Relaxed point defects in Mg3Ta4O12F2 (C2/c)

Each is one defect in a periodic cell, named by the atoms that it adds and removes. Nearby atoms may have rearranged, and its site needn't be the most stable one. Unless it was free, the lattice is the bulk crystal's, which may come from another functional.

One Mg vacancy (F36Mg53O216Ta72, charge -2), loosely relaxed in r2SCAN:
377
Lattice="1.3192 0 -15.1468 0 17.1194 0 16.5997 8.5597 0.2392" pbc="T T T"
O 7.052 6.331 -15.026
O 11.907 10.73 -14.958
O 7.05 12.019 -15.021
O 11.918 16.439 -14.954
O 7.059 17.736 -15.021
O 11.909 22.141 -14.952
O 16.482 10.878 -14.714
O 16.535 16.515 -14.666
O 16.519 22.189 -14.658
O 16.76 13.63 -14.556
O 16.765 19.304 -14.552
O 16.714 24.952 -14.625
O 4.746 2.14 -14.42
O 4.92 4.988 -14.411
O 4.726 7.838 -14.429
O 4.9 10.685 -14.417
O 4.744 13.521 -14.446
O 4.926 16.404 -14.413
Mg 10.769 6.571 -14.233
Mg 10.765 12.272 -14.241
Mg 10.77 17.978 -14.235
F 9.423 7.981 -14.083
Ta 13.005 9.559 -14.091
F 9.424 13.688 -14.084
Ta 13.003 15.256 -14.089
F 9.432 19.394 -14.082
Ta 13.008 20.972 -14.092
Mg 1.209 6.61 -13.885
Mg 1.209 12.317 -13.885
Ta 15.588 12.407 -13.889
Ta 15.556 18.126 -13.878
Ta 15.56 23.85 -13.874
Ta 3.463 9.567 -13.652
Ta 3.459 15.291 -13.656
Ta 3.431 3.848 -13.642
F 9.586 10.834 -13.451
F 9.594 5.128 -13.448
Ta 6.015 6.697 -13.441
Ta 6.01 12.413 -13.438
F 9.595 16.541 -13.449
Ta 6.013 18.119 -13.439
Mg 8.254 3.712 -13.29
Mg 8.249 9.418 -13.295
Mg 8.249 15.13 -13.297
O 14.093 7.845 -13.117
O 14.272 10.699 -13.11
O 14.099 13.548 -13.12
O 14.291 16.398 -13.101
O 14.119 19.245 -13.113
O 14.273 22.081 -13.084
O 2.258 5.071 -12.975
O 2.254 10.744 -12.979
O 2.483 7.956 -12.864
O 2.499 13.63 -12.872
O 2.304 16.392 -12.905
O 2.537 2.319 -12.817
O 7.1 7.879 -12.577
O 7.109 13.582 -12.578
O 7.111 19.29 -12.572
O 6.845 5.101 -12.489
O 11.959 9.176 -12.509
O 6.826 10.787 -12.498
O 11.966 14.891 -12.505
O 6.837 16.498 -12.492
O 11.967 20.578 -12.509
O 11.691 6.386 -12.423
O 11.684 12.092 -12.43
O 11.695 17.796 -12.426
O 16.309 12.024 -12.136
O 16.317 17.719 -12.14
O 16.321 23.399 -12.132
O 16.544 14.925 -12.024
O 16.543 20.612 -12.025
O 4.545 3.593 -11.89
O 4.684 6.429 -11.886
O 16.413 9.106 -11.917
O 4.508 9.274 -11.904
O 4.685 12.12 -11.89
O 4.533 14.956 -11.9
O 4.694 17.829 -11.886
Mg 10.543 10.548 -11.714
Mg 10.546 16.254 -11.71
Mg 10.548 21.963 -11.711
Ta 12.786 7.565 -11.566
F 9.201 9.135 -11.557
Ta 12.791 13.26 -11.578
F 9.204 14.842 -11.558
Ta 12.786 18.972 -11.565
F 9.211 20.546 -11.553
Mg 0.992 4.784 -11.366
Ta 15.342 10.391 -11.375
Mg 0.993 10.502 -11.358
Ta 15.337 16.103 -11.356
Mg 0.994 16.249 -11.408
Ta 15.351 21.813 -11.359
Ta 3.232 1.83 -11.143
Ta 3.244 7.54 -11.126
Ta 3.236 13.257 -11.137
Ta 5.803 4.702 -10.909
F 9.372 6.281 -10.919
Ta 5.791 10.411 -10.915
F 9.366 11.989 -10.923
Ta 5.791 16.112 -10.922
F 9.375 17.694 -10.92
Mg 8.03 7.695 -10.769
Mg 8.029 13.404 -10.767
Mg 8.03 19.104 -10.765
O 13.865 9.284 -10.577
O 13.901 14.989 -10.59
O 14.071 17.837 -10.575
O 13.895 20.687 -10.585
O 14.068 23.545 -10.573
O 2.036 6.363 -10.452
O 2.038 12.068 -10.454
O 14.039 12.153 -10.549
O 2.028 0.664 -10.437
O 2.268 3.463 -10.329
O 2.264 9.159 -10.34
O 2.267 14.862 -10.34
O 6.897 3.533 -10.042
O 6.611 6.337 -9.964
O 11.744 7.94 -9.976
O 6.883 9.239 -10.049
O 6.606 12.024 -9.972
O 11.746 13.661 -9.988
O 6.883 14.943 -10.047
O 6.611 17.732 -9.967
O 11.754 19.352 -9.978
O 11.459 10.735 -9.902
O 11.476 16.443 -9.904
O 11.473 22.143 -9.902
O 16.082 10.811 -9.603
O 16.097 16.512 -9.615
O 16.086 22.203 -9.606
O 16.326 13.608 -9.503
O 16.327 19.305 -9.499
O 16.344 24.991 -9.47
O 4.297 2.145 -9.369
O 4.467 4.994 -9.36
O 4.287 7.841 -9.377
O 4.457 10.69 -9.366
O 4.293 13.545 -9.377
O 4.457 16.403 -9.368
Mg 10.329 6.572 -9.185
Mg 10.325 12.28 -9.191
Mg 10.328 17.982 -9.186
F 8.983 7.982 -9.028
Ta 12.561 9.562 -9.049
F 8.983 13.691 -9.03
Ta 12.562 15.259 -9.047
F 8.989 19.393 -9.026
Ta 12.572 20.974 -9.044
Mg 0.772 6.605 -8.836
Mg 0.771 12.318 -8.837
Ta 15.124 12.415 -8.839
Ta 15.118 18.125 -8.83
Ta 15.118 23.829 -8.83
Ta 3.026 3.861 -8.604
Mg 17.368 9.468 -8.606
Ta 3.022 9.568 -8.601
Ta 3.021 15.28 -8.608
F 9.154 5.128 -8.396
Ta 5.574 6.705 -8.386
F 9.149 10.837 -8.398
Ta 5.566 12.416 -8.39
F 9.154 16.541 -8.398
Ta 5.571 18.125 -8.395
Mg 7.812 3.715 -8.238
Mg 7.809 9.423 -8.243
Mg 7.805 15.133 -8.244
O 13.685 7.84 -8.059
O 13.678 13.549 -8.061
O 13.852 16.397 -8.052
O 13.684 19.248 -8.063
O 13.837 10.695 -8.043
O 13.843 22.1 -8.042
O 1.82 5.044 -7.926
O 1.815 10.749 -7.928
O 1.82 16.458 -7.92
O 2.046 2.25 -7.813
O 2.043 7.953 -7.815
O 2.043 13.657 -7.821
O 6.66 7.884 -7.521
O 11.53 9.168 -7.453
O 6.663 13.584 -7.526
O 11.532 14.883 -7.458
O 6.664 19.293 -7.522
O 11.535 20.582 -7.458
O 6.388 5.095 -7.443
O 11.258 6.38 -7.379
O 6.384 10.793 -7.449
O 11.251 12.092 -7.384
O 6.384 16.499 -7.449
O 11.257 17.795 -7.38
O 15.869 12.018 -7.086
O 15.877 17.72 -7.09
O 15.874 23.422 -7.082
O 16.105 9.22 -6.979
O 16.107 14.924 -6.979
O 16.104 20.628 -6.976
O 4.079 3.567 -6.853
O 4.069 9.274 -6.856
O 4.071 14.979 -6.86
O 4.235 6.424 -6.84
O 4.237 12.126 -6.845
O 4.237 17.833 -6.844
Mg 10.111 10.543 -6.666
Mg 10.108 16.252 -6.664
Mg 10.111 21.959 -6.663
Ta 12.347 7.558 -6.518
F 8.764 9.135 -6.507
Ta 12.351 13.26 -6.523
F 8.764 14.842 -6.509
Ta 12.348 18.971 -6.518
F 8.769 20.546 -6.505
Mg 0.549 4.79 -6.311
Ta 14.895 10.4 -6.308
Mg 0.55 10.503 -6.311
Ta 14.898 16.103 -6.309
Mg 0.55 16.211 -6.311
Ta 14.9 21.815 -6.302
Ta 2.804 1.84 -6.076
Ta 2.801 7.543 -6.075
Ta 2.799 13.255 -6.081
Ta 5.349 4.7 -5.86
F 8.935 6.282 -5.876
Ta 5.352 10.411 -5.865
F 8.931 11.987 -5.88
Ta 5.352 16.118 -5.865
F 8.935 17.695 -5.878
Mg 7.591 7.692 -5.72
Mg 7.588 13.399 -5.72
Mg 7.588 19.103 -5.718
O 13.462 9.274 -5.539
O 13.62 12.127 -5.53
O 13.463 14.984 -5.543
O 13.631 17.834 -5.528
O 13.462 20.686 -5.538
O 13.629 23.539 -5.523
O 1.594 0.66 -5.404
O 1.592 6.364 -5.405
O 1.595 12.069 -5.408
O 1.829 3.458 -5.297
O 1.822 9.161 -5.293
O 1.826 14.863 -5.3
O 6.449 3.533 -4.999
O 6.443 9.236 -5.003
O 6.443 14.94 -5.004
O 6.167 6.324 -4.925
O 11.316 7.939 -4.934
O 11.033 10.732 -4.861
O 6.165 12.022 -4.925
O 11.311 13.654 -4.94
O 11.038 16.443 -4.862
O 6.169 17.728 -4.93
O 11.316 19.353 -4.934
O 11.035 22.143 -4.857
O 15.653 10.809 -4.571
O 15.656 16.513 -4.568
O 15.656 22.217 -4.563
O 15.879 13.604 -4.457
O 15.885 19.309 -4.454
O 15.879 25.018 -4.463
O 3.862 2.135 -4.341
O 4.021 4.989 -4.323
O 3.847 7.838 -4.331
O 4.016 10.689 -4.32
O 3.856 13.54 -4.341
O 4.015 16.399 -4.324
Mg 9.893 6.574 -4.14
Mg 9.886 12.275 -4.146
Mg 9.889 17.983 -4.141
F 8.545 7.981 -3.985
Ta 12.127 9.565 -3.988
F 8.545 13.688 -3.988
Ta 12.124 15.265 -3.996
F 8.551 19.397 -3.986
Ta 12.132 20.976 -3.993
Mg 0.332 0.908 -3.778
Mg 0.329 12.318 -3.785
Ta 14.673 12.42 -3.779
Ta 14.678 18.127 -3.782
Ta 14.678 23.84 -3.775
Ta 2.581 9.566 -3.553
Ta 2.582 15.269 -3.553
Ta 2.575 3.856 -3.545
Mg 16.927 15.165 -3.548
F 8.716 5.132 -3.352
F 8.71 10.833 -3.356
F 8.716 16.542 -3.353
Ta 5.136 6.699 -3.337
Ta 5.127 12.414 -3.339
Ta 5.138 18.122 -3.335
Mg 7.375 3.72 -3.192
Mg 7.371 9.422 -3.197
Mg 7.371 15.131 -3.198
O 13.242 7.844 -3.015
O 13.401 10.704 -3.014
O 13.232 13.554 -3.024
O 13.411 16.401 -3.006
O 13.243 19.25 -3.017
O 13.405 22.106 -3.006
O 1.373 5.049 -2.881
O 1.372 10.746 -2.884
O 1.355 16.432 -2.913
O 1.617 2.252 -2.78
O 1.602 7.953 -2.769
O 1.613 13.644 -2.777
O 6.223 7.884 -2.48
O 6.226 13.583 -2.481
O 6.24 19.295 -2.482
O 5.954 5.102 -2.395
O 11.088 9.172 -2.416
O 5.946 10.792 -2.404
O 11.088 14.896 -2.419
O 5.956 16.5 -2.407
O 11.093 20.584 -2.412
O 10.817 6.383 -2.337
O 10.803 12.092 -2.342
O 10.817 17.798 -2.335
O 15.431 12.022 -2.054
O 15.435 17.718 -2.043
O 15.432 23.421 -2.043
O 15.672 9.223 -1.947
O 15.663 14.922 -1.932
O 15.661 20.627 -1.929
O 3.66 3.593 -1.835
O 3.798 6.429 -1.794
O 3.629 9.277 -1.808
O 3.803 12.127 -1.798
O 3.632 14.985 -1.81
O 3.833 17.844 -1.806
Mg 9.669 10.545 -1.618
Mg 9.669 16.255 -1.614
Mg 9.671 21.965 -1.615
Ta 11.909 7.552 -1.462
F 8.324 9.135 -1.461
Ta 11.897 13.261 -1.475
F 8.327 14.841 -1.462
Ta 11.909 18.971 -1.468
F 8.333 20.549 -1.458
Ta 14.455 16.099 -1.257
Ta 14.467 10.389 -1.241
Mg 0.106 16.25 -1.214
Ta 14.463 21.816 -1.247
Ta 2.357 1.832 -1.008
Ta 2.362 7.544 -1.028
Ta 2.348 13.254 -1.024
Mg 16.707 13.344 -1.018
Mg 16.707 19.061 -1.026
Ta 4.908 4.7 -0.805
F 8.496 6.283 -0.826
Ta 4.914 10.413 -0.818
F 8.488 11.986 -0.83
Ta 4.914 16.125 -0.818
F 8.498 17.695 -0.826
Mg 7.153 7.693 -0.674
Mg 7.15 13.403 -0.672
Mg 7.155 19.107 -0.67
O 13.005 9.269 -0.498
O 13.155 12.152 -0.493
O 13.015 14.989 -0.497
O 1.285 17.667 -0.465
O 13.192 17.834 -0.48
O 13.013 20.68 -0.494
O 13.167 23.516 -0.483
O 1.154 6.365 -0.36
O 1.156 12.053 -0.358
O 1.379 14.84 -0.252
O 1.391 3.465 -0.248
O 1.383 9.16 -0.244
O 6.015 3.532 0.047
O 6.004 9.236 0.043
O 6.008 14.946 0.04
O 10.862 7.937 0.109
O 10.854 13.66 0.105
O 10.873 19.346 0.115
